Relaxed crystal structures

U2N2Te (I4/mmm), relaxed in PBE:
{"group": "I4/mmm", "cell": {"a": 3.883, "c": 12.662}, "sites": [["U", "4e", 0, 0, 0.3404], ["N", "4d", 0, 0.5, 0.25], ["Te", "2a", 0, 0, 0]]}

BiU2N2 (I4/mmm), relaxed in PBE:
{"group": "I4/mmm", "cell": {"a": 3.901, "c": 12.62}, "sites": [["U", "4e", 0, 0, 0.3397], ["N", "4d", 0, 0.5, 0.25], ["Bi", "2a", 0, 0, 0]]}

UCu2Si2 (I4/mmm), relaxed in PBE:
{"group": "I4/mmm", "cell": {"a": 3.964, "c": 10.036}, "sites": [["U", "2a", 0, 0, 0], ["Cu", "4d", 0, 0.5, 0.25], ["Si", "4e", 0, 0, 0.3828]]}

U2BiH2 (I4/mmm), relaxed in PBE:
{"group": "I4/mmm", "cell": {"a": 4.161, "c": 10.015}, "sites": [["U", "4e", 0, 0, 0.3459], ["H", "4d", 0, 0.5, 0.25], ["Bi", "2a", 0, 0, 0]]}

U2H2Te (I4/mmm), relaxed in PBE:
{"group": "I4/mmm", "cell": {"a": 4.117, "c": 9.23}, "sites": [["U", "4e", 0, 0, 0.3636], ["H", "4d", 0, 0.5, 0.25], ["Te", "2a", 0, 0, 0]]}

UAu2Si2 (I4/mmm), relaxed in PBE:
{"group": "I4/mmm", "cell": {"a": 4.217, "c": 10.471}, "sites": [["U", "2a", 0, 0, 0], ["Au", "4d", 0, 0.5, 0.25], ["Si", "4e", 0, 0, 0.3902]]}

UAu2Be2 (Fmmm), relaxed in PBE:
{"group": "Fmmm", "cell": {"a": 5.392, "b": 6.697, "c": 9.388}, "sites": [["U", "4a", 0, 0, 0], ["Au", "8i", 0, 0, 0.3516], ["Be", "8f", 0.25, 0.25, 0.25]]}

YAu2Be2 (I4/mmm), no spin, relaxed in PBE:
{"group": "I4/mmm", "cell": {"a": 4.123, "c": 9.902}, "sites": [["Y", "2a", 0, 0, 0], ["Be", "4d", 0, 0.5, 0.25], ["Au", "4e", 0, 0, 0.3619]]}

U2Au2Bi (I4/mmm), relaxed in PBE:
{"group": "I4/mmm", "cell": {"a": 4.301, "c": 13.351}, "sites": [["U", "4e", 0, 0, 0.4096], ["Au", "4d", 0, 0.5, 0.25], ["Bi", "2a", 0, 0, 0]]}

UCu2Ge2 (I4/mmm), relaxed in PBE:
{"group": "I4/mmm", "cell": {"a": 4.036, "c": 10.473}, "sites": [["U", "2a", 0, 0, 0], ["Cu", "4d", 0, 0.5, 0.25], ["Ge", "4e", 0, 0, 0.3806]]}

UBe2Ge2 (I4/mmm), relaxed in PBE:
{"group": "I4/mmm", "cell": {"a": 3.836, "c": 10.522}, "sites": [["U", "2a", 0, 0, 0], ["Be", "4d", 0, 0.5, 0.25], ["Ge", "4e", 0, 0, 0.373]]}

CsU2Bi2 (Cmcm), relaxed in PBE:
{"group": "Cmcm", "cell": {"a": 6.916, "b": 18.699, "c": 5.987}, "sites": [["Cs", "4c", 0, 0.2354, 0.25], ["U", "8e", 0.3252, 0, 0], ["Bi", "4c", 0, 0.6351, 0.25], ["Bi", "4c", 0, 0.9089, 0.25]]}

Li2US2 (I4/mmm), relaxed in PBE:
{"group": "I4/mmm", "cell": {"a": 3.601, "c": 12.545}, "sites": [["U", "2a", 0, 0, 0], ["Li", "4d", 0, 0.5, 0.25], ["S", "4e", 0, 0, 0.3763]]}

Li2USe2 (I4/mmm), relaxed in PBE:
{"group": "I4/mmm", "cell": {"a": 3.771, "c": 13.278}, "sites": [["U", "2a", 0, 0, 0], ["Li", "4d", 0, 0.5, 0.25], ["Se", "4e", 0, 0, 0.3771]]}
